Relaxed structures from a DFT study of these cases:
- an O vacancy with added NH near the interface of amorphous Al2O3 on amorphous InGaZnO4
- an O vacancy near the interface of amorphous Al2O3 on amorphous InGaZnO4

They can include metastable forms and reference structures, such as a clean host or a free molecule. Learned potentials proposed many of the starting structures, and made any amorphous part.

A periodic cell (Al52Ga20HIn20NO157Zn20), relaxed in r2SCAN:
271
Lattice="11 0 0 0 11 0 0 0 25.6374" pbc="T T T"
O 7.614 9.511 0.233
O 0.315 9.962 0.247
Ga 8.296 3.788 0.334
In 2.582 3.98 0.489
Zn 6.998 0.278 0.728
Zn 3.562 0.576 0.703
O 5.742 7.209 0.665
In 3.615 7.551 1.044
Ga 5.705 5.323 1.093
O 8.994 5.353 1.108
O 1.438 7.755 1.117
In 9.448 9.125 1.072
O 5.878 3.242 1.188
In 10.977 6.186 1.206
O 3.852 5.423 1.29
O 3.099 2.244 1.643
O 9.077 2.686 1.615
O 3.376 9.828 1.575
Zn 10.979 2.934 1.651
O 0.418 1.014 1.752
Zn 1.501 9.667 1.854
O 0.943 4.492 2.191
O 5.849 0.301 2.371
O 9.663 7.569 2.546
O 8.812 10.636 2.467
Ga 5.823 2.134 2.594
O 6.404 5.562 2.877
Zn 8.46 5.834 2.974
Ga 10.39 0.329 3.101
O 4.319 7.713 3.074
Ga 2.854 2.046 3.438
Zn 8.866 2.891 3.526
O 0.415 9.747 3.494
In 4.302 9.888 3.48
O 1.059 6.736 3.686
O 7.18 2.099 3.845
O 4.607 2.693 3.899
Zn 5 4.706 4.001
Ga 1.346 4.889 3.981
Ga 10.748 8.002 3.991
O 2.912 0.361 4.107
Zn 2.888 7.134 4.248
In 7.399 10.933 4.158
O 9.361 4.567 4.268
In 6.045 7.332 4.304
O 1.643 3.018 4.37
O 10.114 1.482 4.501
O 6.049 9.393 4.46
O 3.21 5.204 4.563
O 7.942 6.905 5.012
Zn 1.631 10.209 5.033
O 2.976 8.843 5.118
Ga 5.709 2.422 5.525
O 6.175 4.229 5.545
O 8.79 10.07 5.495
Zn 0.114 2.965 5.661
O 10.665 8.128 5.787
O 0.847 4.918 5.891
O 6.573 0.886 5.953
In 8.279 4.995 5.979
O 5.059 6.826 6.123
In 2.784 4.047 6.381
In 9.781 0.554 6.52
O 4.124 2.325 6.586
In 8.678 8.25 6.628
O 0.839 10.751 6.72
Zn 0.283 6.53 6.753
In 3.875 8.291 6.939
O 9.7 2.642 7.023
Zn 2.715 0.93 7.116
O 1.475 2.529 7.167
O 4.127 10.395 7.313
Zn 5.64 5.396 7.383
O 9.404 6.294 7.399
O 1.75 7.671 7.598
In 6.335 10.822 7.689
O 7.417 4.436 7.805
O 7.021 8.808 7.808
Ga 0.804 9.279 7.87
O 3.984 4.509 8.026
O 8.419 0.411 8.155
In 8.062 2.554 8.517
O 6.051 1.881 8.646
Ga 4.387 2.713 8.555
O 10.098 9.017 8.566
In 0.231 3.046 8.794
Zn 8.523 5.509 9.042
O 3.299 1.169 9.115
O 4.179 8.32 9.051
Ga 3.852 10.214 9.224
O 5.908 6.107 9.269
O 1.929 9.751 9.331
O 10.925 1.091 9.477
O 9.432 3.804 9.639
Zn 2.239 7.59 9.573
In 6.288 8.142 9.673
O 5.669 10.401 9.816
O 1.687 3.883 9.992
In 9.326 10.949 10.024
Zn 1.611 0.499 10.102
Ga 9.974 7.888 10.092
O 8.304 7.063 10.22
Ga 4.678 5.274 10.337
O 0.471 6.902 10.346
O 4.523 3.406 10.378
Zn 6.072 1.284 10.573
O 8.028 1.524 10.577
O 3.182 6.392 10.755
Ga 2.861 2.979 11.179
O 9.768 9.357 11.257
In 1.195 5.312 11.588
O 2.16 1.369 11.683
In 9.191 2.848 11.706
O 3.359 9.356 11.812
O 5.869 8.479 11.935
O 5.417 5.916 12.013
Zn 7.519 6.264 11.981
Ga 4.204 7.499 11.962
O 10.969 3.65 12.244
O 5.185 1.217 12.255
O 8.087 4.5 12.349
Zn 4.978 10.319 12.383
O 2.817 4.203 12.521
O 10.097 1.05 12.701
Ga 0.914 1.244 13.016
Ga 9.78 8.922 13.056
O 8.273 7.761 13.166
Ga 2.262 9.094 13.307
Zn 4.333 4.86 13.403
O 0.519 8.252 13.401
O 3.224 7.35 13.485
O 0.591 5.589 13.626
Ga 5.896 2.008 13.724
O 7.752 2.153 13.739
Ga 6.66 8.419 13.761
O 1.487 10.722 13.894
O 5.854 3.823 14.018
Al 0.072 3.969 14.043
Al 7.75 4.026 14.02
O 6.223 10.176 14.062
O 0.981 2.472 14.332
O 9.476 9.953 14.525
Al 0.618 6.956 14.643
In 9.3 1.09 14.754
O 9.441 3.76 14.794
O 7.476 5.562 14.934
O 3.072 9.211 15.12
O 5.68 7.582 15.16
O 4.09 5.657 15.305
Al 3.638 7.479 15.296
O 5.303 1.408 15.419
O 10.148 7.22 15.559
Al 1.88 10.407 15.63
Al 5.818 5.605 15.729
O 1.954 6.759 15.74
Al 6.188 10.882 15.681
O 3.052 3.356 15.864
Al 9.781 8.959 15.958
Al 1.384 2.49 16.088
O 0.659 4.248 16.063
Al 2.437 5.021 16.074
Al 8.557 6.483 16.053
O 7.833 0.298 16.206
O 2.191 0.944 16.337
O 8.149 8.27 16.296
O 0.401 9.639 16.388
O 10.519 1.872 16.47
Al 4.573 2.719 16.464
Al 9.789 3.595 16.647
O 5.712 4.06 16.764
O 5.548 9.695 16.823
Al 6.52 8.109 16.965
O 8.068 2.874 17.112
O 8.957 5.183 17.193
O 6.686 6.311 17.196
O 3.95 7.621 17.285
Al 7.249 4.436 17.622
Al 7.912 1.237 17.696
Al 4.16 9.273 17.807
O 2.689 10.114 17.751
O 2.479 5.196 17.856
O 4.216 1.885 17.983
O 1.525 2.56 18.084
Al 0.932 9.545 18.099
Al 2.581 0.996 18.169
Al 2.707 6.857 18.319
O 10.316 3.511 18.499
O 6.48 0.663 18.604
Al 10.88 1.804 18.644
Al 1.11 4.305 18.643
O 1.34 7.913 18.588
O 9.295 0.872 18.749
O 6.899 8.598 18.684
O 10.168 9.077 18.669
O 0.824 0.182 18.852
O 0.06 5.738 18.933
Al 9.405 4.997 19.284
Al 10.666 7.416 19.323
N 7.563 4.309 19.449
Al 5.011 1.475 19.53
O 8.915 6.793 19.548
H 7.754 3.315 19.566
O 4.65 9.272 19.574
Al 6.428 10.122 19.588
Al 9.508 10.38 19.669
O 3.445 6.748 19.946
Al 7.348 7.373 19.881
O 3.271 0.762 19.962
O 5.957 6.307 20.183
O 1.863 4.29 20.359
O 0.473 1.929 20.469
O 7.98 10.264 20.485
O 5.821 2.704 20.582
Al 4.865 7.686 20.625
Al 1.037 0.211 20.729
Al 6.158 4.577 20.746
O 5.56 0.208 20.849
O 2.037 9.668 20.884
O 9.84 4.645 21.025
Al 3.777 10.286 21.028
Al 2.953 5.495 21.072
O 0.028 7.448 21.059
O 10.45 10.433 21.116
O 6.642 8.355 21.316
Al 1.326 3.024 21.487
O 4.383 4.609 21.649
Al 1.496 8.19 21.782
Al 6.559 1.589 21.857
Al 0.081 5.754 21.866
O 3.948 8.469 21.936
Al 7.647 9.611 22.098
O 1.893 6.409 22.162
O 8.225 2.321 22.263
O 7.162 4.884 22.314
Al 8.809 4.176 22.381
O 1.051 0.47 22.546
O 2.736 2.466 22.477
O 0.603 4.064 22.693
O 3.892 10.954 22.81
Al 4.178 3.377 22.913
Al 10.618 10.306 22.898
O 6.936 0.036 22.968
O 9.086 9.114 23.005
O 9.834 5.962 23.149
O 5.615 2.361 23.18
Al 2.507 0.895 23.319
O 0.735 8.887 23.297
O 5.02 6.465 23.602
Al 4.194 7.963 23.598
Al 6.578 5.793 23.724
Al 9.31 7.493 23.789
Al 5.351 10.845 23.807
Al 8.746 1.783 23.893
O 10.026 0.581 24.196
O 9.33 3.57 24.168
O 7.607 7.183 24.207
Al 0.107 4.019 24.345
O 5.415 9.134 24.262
O 4.077 3.496 24.688
O 2.854 8.111 24.71
O 2.17 0.614 24.985
Al 5.722 2.651 25.047
Al 1.069 8.434 25.024
O 6.709 4.636 25.11
O 7.527 1.971 25.184
O 1.011 5.215 25.245
Al 6.607 8.246 25.223
O 5.229 0.821 25.288
O 10.287 7.708 25.262
O 0.574 2.641 25.356
Al 0.469 0.801 25.524

A periodic cell (Al52Ga20HIn20NO157Zn20), relaxed in r2SCAN:
271
Lattice="11 0 0 0 11 0 0 0 25.6374" pbc="T T T"
O 7.578 9.49 0.229
O 0.282 9.929 0.244
Ga 8.296 3.761 0.326
In 2.57 3.959 0.504
Zn 6.954 0.26 0.697
Zn 3.542 0.548 0.693
O 5.712 7.196 0.677
Ga 5.691 5.308 1.095
O 8.973 5.334 1.109
In 3.58 7.523 1.079
O 1.393 7.731 1.138
In 9.414 9.095 1.061
O 5.842 3.226 1.189
In 10.952 6.154 1.19
O 3.837 5.397 1.321
O 3.077 2.211 1.649
O 9.078 2.667 1.618
O 3.347 9.813 1.595
Zn 10.982 2.898 1.654
O 0.406 0.975 1.751
Zn 1.469 9.65 1.849
O 0.928 4.473 2.194
O 5.828 0.284 2.363
O 9.642 7.549 2.546
O 8.796 10.604 2.47
Ga 5.803 2.115 2.589
O 6.392 5.551 2.881
Zn 8.447 5.816 2.97
Ga 10.37 0.304 3.099
O 4.297 7.698 3.094
Ga 2.84 2.026 3.444
Zn 8.853 2.877 3.522
O 0.4 9.729 3.503
In 4.28 9.877 3.49
O 1.048 6.717 3.709
O 7.164 2.085 3.836
O 4.593 2.679 3.9
Zn 4.985 4.691 3.992
Ga 1.333 4.873 3.983
Ga 10.732 7.984 3.985
O 2.905 0.354 4.146
In 7.381 10.916 4.143
O 9.35 4.552 4.269
Zn 2.871 7.119 4.274
In 6.032 7.319 4.303
O 1.63 3.004 4.374
O 10.102 1.466 4.498
O 6.031 9.382 4.466
O 3.199 5.188 4.572
O 7.928 6.893 5.013
Zn 1.607 10.191 5.038
O 2.959 8.832 5.132
Ga 5.705 2.414 5.517
O 6.166 4.222 5.543
O 8.77 10.06 5.491
Zn 0.111 2.951 5.667
O 10.653 8.121 5.784
O 6.574 0.881 5.947
O 0.84 4.904 5.902
In 8.27 4.985 5.976
O 5.051 6.818 6.129
In 2.78 4.04 6.388
In 9.766 0.543 6.506
O 4.126 2.32 6.591
In 8.666 8.237 6.613
Zn 0.279 6.526 6.747
O 0.825 10.745 6.728
In 3.87 8.285 6.942
O 9.703 2.628 7.029
Zn 2.72 0.923 7.108
O 1.478 2.519 7.177
O 4.129 10.389 7.316
Zn 5.636 5.385 7.379
O 9.397 6.292 7.398
O 1.739 7.67 7.606
In 6.335 10.814 7.677
O 7.415 4.428 7.805
O 7.02 8.803 7.801
Ga 0.799 9.28 7.882
O 3.982 4.503 8.034
O 8.417 0.406 8.154
In 8.069 2.549 8.518
O 6.057 1.872 8.641
Ga 4.39 2.706 8.555
O 10.097 9.026 8.591
In 0.233 3.039 8.803
Zn 8.528 5.504 9.036
O 3.307 1.161 9.119
O 4.178 8.316 9.054
Ga 3.854 10.21 9.225
O 5.909 6.101 9.268
O 1.931 9.75 9.34
O 10.929 1.095 9.511
O 9.431 3.801 9.646
Zn 2.237 7.592 9.577
In 6.29 8.135 9.657
O 5.676 10.386 9.819
O 1.699 3.872 9.998
In 9.332 10.932 10.009
Zn 1.622 0.504 10.109
Ga 9.974 7.886 10.106
O 8.302 7.06 10.22
Ga 4.676 5.269 10.335
O 4.535 3.402 10.379
O 0.47 6.901 10.35
Zn 6.087 1.274 10.552
O 8.041 1.514 10.586
O 3.184 6.395 10.758
Ga 2.879 2.979 11.193
O 9.751 9.352 11.275
In 1.208 5.307 11.574
O 2.173 1.371 11.694
In 9.185 2.844 11.724
O 3.382 9.353 11.807
O 5.893 8.47 11.948
O 5.425 5.918 12.008
Zn 7.513 6.266 11.958
Ga 4.215 7.497 11.962
O 5.202 1.211 12.233
O 10.964 3.659 12.236
O 8.111 4.527 12.382
Zn 5.007 10.314 12.357
O 2.845 4.22 12.522
O 10.112 1.051 12.735
Ga 0.931 1.249 13.032
Ga 9.8 8.922 13.072
O 8.302 7.736 13.2
Ga 2.295 9.124 13.311
Zn 4.351 4.882 13.432
O 0.555 8.271 13.379
O 3.264 7.359 13.503
O 0.61 5.6 13.612
Ga 5.922 2.025 13.678
O 7.779 2.168 13.751
Ga 6.691 8.426 13.751
O 1.519 10.739 13.915
O 5.871 3.826 13.991
Al 0.077 3.984 14.025
Al 7.745 4.051 14.043
O 6.241 10.177 14.048
O 1.012 2.509 14.318
Al 0.671 6.976 14.607
O 9.489 9.929 14.555
In 9.306 1.064 14.768
O 9.45 3.806 14.8
O 7.454 5.578 15.023
O 3.112 9.23 15.105
O 5.751 7.609 15.229
O 4.134 5.699 15.341
Al 3.643 7.506 15.321
O 5.32 1.446 15.374
O 10.219 7.234 15.551
Al 6.176 10.921 15.649
O 1.976 6.773 15.73
Al 1.939 10.429 15.658
O 3.081 3.401 15.835
Al 5.83 5.697 15.843
Al 8.671 6.472 15.999
Al 9.833 8.965 16.006
Al 1.417 2.514 16.069
O 0.673 4.26 16.07
Al 2.451 5.047 16.081
O 7.827 0.259 16.204
O 2.255 0.99 16.31
O 8.206 8.223 16.339
O 10.551 1.863 16.439
Al 4.601 2.756 16.419
O 0.449 9.66 16.385
Al 9.837 3.574 16.631
O 5.758 4.097 16.752
O 5.519 9.754 16.783
Al 6.528 8.234 16.9
O 8.099 2.774 17.122
O 8.939 5.14 17.144
O 3.959 7.657 17.29
O 6.656 6.396 17.408
Al 7.313 4.288 17.584
Al 7.904 1.14 17.734
O 2.713 10.148 17.702
Al 4.182 9.306 17.84
O 4.287 1.932 17.939
O 2.514 5.213 17.855
Al 2.628 1.045 18.147
O 1.542 2.576 18.061
Al 0.967 9.569 18.101
Al 2.739 6.872 18.343
O 10.321 3.502 18.48
Al 10.89 1.79 18.638
Al 1.15 4.304 18.641
O 1.37 7.931 18.574
O 10.186 9.082 18.617
O 6.492 0.574 18.653
O 9.317 0.821 18.746
O 6.793 8.582 18.674
O 0.859 0.204 18.836
O 0.101 5.736 18.903
Al 7.21 6.915 19.13
Al 9.451 5.008 19.255
Al 10.687 7.421 19.297
N 7.552 4.405 19.409
O 8.917 6.793 19.357
Al 5.087 1.504 19.494
H 7.736 3.424 19.625
O 4.564 9.323 19.62
Al 9.476 10.319 19.672
Al 6.385 10.002 19.784
O 3.32 0.859 19.896
O 3.476 6.735 19.952
O 1.885 4.255 20.349
O 5.985 6.379 20.284
O 0.453 1.931 20.452
O 5.882 2.759 20.548
O 7.986 10.207 20.529
Al 0.979 0.212 20.724
Al 4.861 7.75 20.736
Al 6.154 4.619 20.792
O 5.547 0.308 20.882
O 2.05 9.749 20.853
O 9.829 4.686 20.99
O 0.098 7.467 21.025
Al 3.753 10.435 20.963
Al 2.954 5.482 21.07
O 10.439 10.399 21.102
O 6.235 8.735 21.444
Al 1.31 3.01 21.485
O 4.387 4.607 21.661
Al 1.653 8.181 21.781
Al 6.564 1.631 21.857
Al 0.079 5.778 21.851
O 3.639 8.277 21.999
Al 7.586 9.612 22.144
O 1.848 6.309 22.171
O 8.237 2.345 22.258
O 7.174 4.872 22.331
Al 8.852 4.215 22.403
O 1.008 0.482 22.542
O 2.717 2.455 22.488
O 0.514 4.004 22.677
O 3.865 10.928 22.779
Al 4.153 3.379 22.925
Al 10.608 10.26 22.883
O 6.961 0.091 23.017
O 9.059 9.087 23.002
O 9.793 5.945 23.117
O 5.602 2.387 23.171
Al 2.477 0.868 23.314
O 0.763 8.87 23.284
O 5.022 6.453 23.625
Al 4.144 7.922 23.635
Al 6.574 5.771 23.737
Al 9.281 7.473 23.777
Al 5.337 10.831 23.774
Al 8.709 1.746 23.879
O 9.999 0.549 24.194
O 9.318 3.552 24.2
O 7.583 7.174 24.211
Al 0.103 3.958 24.349
O 5.36 9.125 24.266
O 4.055 3.49 24.696
O 2.828 8.061 24.767
O 2.148 0.558 24.976
Al 5.705 2.645 25.044
Al 1.045 8.407 25.021
O 6.695 4.62 25.123
O 7.506 1.962 25.191
O 0.993 5.171 25.238
O 10.268 7.677 25.244
Al 6.561 8.23 25.218
O 5.197 0.811 25.261
O 0.577 2.595 25.362
Al 0.443 0.761 25.514

A periodic cell (Al52Ga20HIn20NO157Zn20), relaxed in r2SCAN:
271
Lattice="11 0 0 0 11 0 0 0 25.6374" pbc="T T T"
O 7.579 9.478 0.235
Ga 8.303 3.752 0.315
O 0.279 9.92 0.255
In 2.575 3.954 0.501
Zn 6.949 0.243 0.71
Zn 3.542 0.543 0.699
O 5.715 7.199 0.696
Ga 5.696 5.306 1.089
O 8.973 5.33 1.098
In 3.581 7.518 1.097
In 9.412 9.088 1.068
O 5.837 3.224 1.193
In 10.95 6.147 1.191
O 1.391 7.722 1.156
O 3.841 5.389 1.329
O 9.086 2.67 1.619
O 3.341 9.818 1.617
O 3.073 2.209 1.654
Zn 10.991 2.9 1.655
O 0.405 0.973 1.754
Zn 1.464 9.645 1.857
O 0.926 4.479 2.204
O 5.825 0.283 2.382
O 8.781 10.609 2.462
Ga 5.797 2.118 2.591
O 9.633 7.546 2.557
O 6.395 5.556 2.878
Zn 8.443 5.814 2.953
Ga 10.355 0.308 3.089
O 4.29 7.7 3.108
Ga 2.836 2.034 3.449
Zn 8.85 2.89 3.516
O 0.386 9.734 3.506
In 4.267 9.883 3.509
O 1.041 6.727 3.734
O 7.16 2.1 3.837
O 4.589 2.69 3.901
Zn 4.975 4.701 3.975
Ga 1.329 4.882 3.99
Ga 10.722 7.99 3.994
In 7.364 10.922 4.135
O 2.904 0.372 4.172
O 9.352 4.565 4.264
Zn 2.865 7.128 4.291
In 6.031 7.325 4.297
O 1.628 3.015 4.377
O 10.1 1.476 4.483
O 6.017 9.388 4.487
O 3.197 5.197 4.579
O 7.922 6.908 5.019
Zn 1.592 10.206 5.036
O 2.945 8.849 5.137
Ga 5.711 2.435 5.509
O 6.163 4.245 5.533
O 8.76 10.061 5.469
Zn 0.117 2.959 5.663
O 10.648 8.141 5.797
O 6.573 0.898 5.943
O 0.841 4.914 5.917
In 8.273 5 5.967
O 5.044 6.839 6.125
In 2.784 4.061 6.398
In 9.756 0.554 6.467
O 4.137 2.346 6.596
In 8.652 8.249 6.606
Zn 0.275 6.54 6.749
O 0.807 10.763 6.725
In 3.872 8.309 6.94
O 9.711 2.635 7.014
Zn 2.73 0.943 7.096
O 1.486 2.524 7.172
O 4.124 10.416 7.309
Zn 5.642 5.403 7.357
O 9.392 6.31 7.397
O 1.737 7.691 7.604
In 6.331 10.833 7.671
O 7.414 4.437 7.791
O 7.024 8.828 7.809
Ga 0.793 9.296 7.87
O 3.996 4.529 8.04
O 8.421 0.42 8.12
In 8.074 2.557 8.49
O 6.066 1.887 8.639
Ga 4.402 2.726 8.552
O 10.097 9.056 8.611
In 0.244 3.053 8.792
Zn 8.513 5.522 9.028
O 3.308 1.187 9.128
O 4.179 8.347 9.05
O 5.926 6.13 9.244
Ga 3.853 10.244 9.218
O 1.929 9.779 9.328
O 10.919 1.141 9.574
O 9.428 3.808 9.611
Zn 2.249 7.638 9.569
In 6.292 8.16 9.664
O 5.673 10.414 9.811
O 1.733 3.896 9.953
In 9.339 10.908 9.953
Zn 1.617 0.516 10.124
Ga 9.981 7.905 10.125
O 8.315 7.076 10.221
Ga 4.69 5.29 10.299
O 0.491 6.94 10.348
O 4.552 3.421 10.374
Zn 6.097 1.29 10.553
O 8.054 1.486 10.571
O 3.197 6.418 10.736
Ga 2.886 2.987 11.162
O 9.786 9.382 11.288
In 1.264 5.354 11.531
O 2.181 1.389 11.706
In 9.213 2.828 11.652
O 3.366 9.376 11.816
Ga 4.219 7.523 11.948
O 5.885 8.497 11.918
O 5.437 5.942 11.977
Zn 7.531 6.269 11.958
O 10.995 3.683 12.107
O 5.217 1.24 12.237
O 8.137 4.505 12.314
Zn 4.994 10.342 12.354
O 2.843 4.228 12.495
O 10.134 1.121 12.789
Ga 0.962 1.266 13.066
Ga 9.8 8.943 13.086
O 8.299 7.772 13.164
Ga 2.287 9.123 13.327
Zn 4.352 4.904 13.376
O 0.546 8.276 13.426
O 3.264 7.361 13.484
O 0.626 5.604 13.594
Ga 5.92 2.056 13.691
Ga 6.682 8.431 13.733
O 7.775 2.201 13.816
Al 0.066 3.982 13.848
O 5.883 3.869 13.949
O 1.529 10.757 13.943
Al 7.783 4.076 13.987
O 6.242 10.189 14.017
O 1.049 2.594 14.308
Al 0.65 6.955 14.638
O 9.493 9.939 14.582
O 9.516 3.86 14.74
In 9.297 1.07 14.788
O 7.477 5.628 14.88
O 3.122 9.235 15.103
O 5.721 7.608 15.162
O 4.139 5.687 15.309
Al 3.678 7.511 15.3
O 5.285 1.429 15.36
O 10.187 7.196 15.586
Al 6.15 10.898 15.623
Al 5.862 5.643 15.712
O 1.997 6.77 15.722
Al 1.948 10.421 15.686
O 3.089 3.393 15.868
Al 8.58 6.479 16.027
Al 9.837 8.941 16.023
Al 1.429 2.543 16.068
Al 2.515 5.067 16.091
O 7.776 0.309 16.202
O 0.743 4.305 16.216
O 2.198 0.999 16.349
O 8.185 8.261 16.344
O 10.494 1.948 16.394
Al 4.605 2.727 16.437
O 0.46 9.64 16.393
Al 10.04 3.745 16.547
O 5.795 4.051 16.662
O 5.542 9.722 16.773
Al 6.511 8.176 16.945
O 8.861 5.027 17.028
O 6.69 6.358 17.24
O 4.01 7.664 17.294
O 7.848 2.661 17.612
Al 7.205 4.362 17.685
O 2.732 10.138 17.699
Al 7.804 0.924 17.838
O 2.651 5.223 17.871
Al 4.219 9.314 17.861
O 4.283 1.911 17.961
O 1.483 2.6 18.106
Al 0.986 9.54 18.113
Al 2.603 1.033 18.181
H 8.683 2.862 18.174
Al 2.819 6.885 18.365
O 10.043 3.378 18.468
O 1.393 7.873 18.526
O 10.247 9.042 18.621
O 6.392 0.373 18.692
O 9.311 0.693 18.724
Al 10.849 1.773 18.68
Al 1.323 4.331 18.665
O 6.733 8.415 18.734
O 0.877 0.205 18.835
O 0.102 5.596 18.861
Al 7.235 6.684 19.223
Al 9.389 4.973 19.318
O 9.005 6.821 19.295
Al 10.739 7.34 19.256
N 7.47 4.767 19.395
Al 5.088 1.459 19.526
O 4.537 9.307 19.657
Al 9.486 10.214 19.692
O 3.312 0.848 19.922
Al 6.363 9.876 19.853
O 3.447 6.746 20.005
O 1.943 4.237 20.377
O 5.931 6.416 20.446
O 0.434 1.921 20.47
O 5.933 2.735 20.513
O 7.991 10.125 20.535
Al 0.976 0.193 20.736
Al 6.204 4.607 20.773
Al 4.841 7.756 20.79
O 2.043 9.729 20.849
O 5.544 0.298 20.939
O 9.839 4.663 21.022
O 0.162 7.399 20.988
Al 3.747 10.424 20.997
Al 2.99 5.474 21.134
O 10.442 10.373 21.114
Al 1.323 2.991 21.497
O 6.193 8.783 21.507
O 4.403 4.565 21.691
Al 6.578 1.63 21.843
Al 1.668 8.15 21.791
Al 0.1 5.752 21.886
O 3.616 8.284 22.04
O 1.869 6.282 22.231
Al 7.595 9.605 22.179
O 8.252 2.315 22.26
Al 8.84 4.156 22.404
O 7.183 4.833 22.359
O 2.719 2.423 22.499
O 1.008 0.459 22.55
O 0.536 3.986 22.687
O 3.856 10.908 22.809
Al 4.161 3.341 22.932
Al 10.613 10.235 22.897
O 9.07 9.066 23.018
O 7.01 0.095 23.052
O 9.828 5.938 23.148
O 5.607 2.344 23.177
Al 2.471 0.848 23.334
O 0.763 8.842 23.29
Al 6.568 5.76 23.73
O 5.021 6.464 23.659
Al 4.145 7.935 23.667
Al 9.287 7.453 23.797
Al 5.354 10.842 23.772
Al 8.686 1.695 23.882
O 10 0.526 24.204
O 9.317 3.526 24.199
O 7.583 7.162 24.213
O 5.367 9.136 24.282
Al 0.097 3.951 24.353
O 4.061 3.467 24.701
O 2.83 8.073 24.798
O 2.141 0.546 24.994
Al 1.045 8.398 25.035
Al 5.709 2.633 25.055
O 6.693 4.615 25.128
O 7.505 1.954 25.206
O 0.995 5.16 25.246
Al 6.56 8.219 25.221
O 5.202 0.802 25.277
O 10.269 7.67 25.264
O 0.577 2.588 25.366
Al 0.436 0.755 25.522
